Relaxed structures from a DFT study of a free-standing (-101) film of 8 cation layers cut from monoclinic (P21/c) ZrO2; at +1.5% biaxial strain, bare

They can include metastable forms, forms that only their symmetry keeps from distorting, and reference structures, such as a clean host or a free molecule. Many lattices were held, and may come from another functional. Learned potentials proposed many of the starting structures, and made any amorphous part.

A bulk crystal (ZrO2), relaxed in r2SCAN+rVV10 with the lattice of the film's plane held:
{"group": "P2_1/c", "cell": {"a": 5.091, "b": 5.312, "c": 5.288, "beta": 97.26}, "sites": [["O", "4e", 0.0774, 0.1535, 0.8344], ["O", "4e", 0.4482, 0.7403, 0.9797], ["Zr", "4e", 0.276, 0.0405, 0.212]]}

A film (32 O and 16 Zr atoms), relaxed in r2SCAN+rVV10:
48
Lattice="5.3121 0 0 0 6.8611 0 0 0 28.8" pbc="T T F"
O 2.736 4.55 7
O 1.364 0.849 7.572
O 3.869 1.16 7.87
Zr 2.473 2.754 7.906
Zr 2.67 6.267 8.02
O 0.567 3.011 8.618
Zr 0.103 0.942 9.313
O 1.204 5.809 9.422
O 3.179 3.515 9.54
O 4.002 6.118 9.637
Zr 5.109 4.246 10.017
O 2.005 1.135 10.381
O 4.783 2.114 10.859
Zr 2.439 6.052 11.328
O 1.356 4.081 11.427
Zr 2.883 2.512 11.664
O 3.936 4.545 11.779
O 0.739 6.311 12.417
O 3.371 0.486 12.545
O 1.314 2.29 13.288
Zr 0.205 4.26 13.265
O 4.047 2.731 13.585
Zr 5.13 0.796 13.672
O 1.944 4.533 14.336
O 4.601 5.622 14.465
Zr 2.474 2.497 15.127
O 1.391 0.562 15.214
O 3.969 1.003 15.512
Zr 2.861 5.894 15.534
O 0.715 2.805 16.254
O 3.396 3.842 16.381
O 1.28 5.608 17.02
Zr 0.227 0.781 17.135
O 4.011 6.073 17.372
Zr 5.094 4.103 17.471
O 2.126 1.178 17.943
O 4.66 2.158 18.418
Zr 2.451 5.909 18.783
O 1.346 4.036 19.163
O 0.52 6.639 19.259
O 3.86 4.346 19.376
Zr 2.759 2.351 19.486
O 3.223 0.283 20.182
Zr 0.013 3.889 20.779
Zr 5.128 0.541 20.894
O 1.211 2.134 20.928
O 4.019 2.445 21.227
O 0.08 5.606 21.8
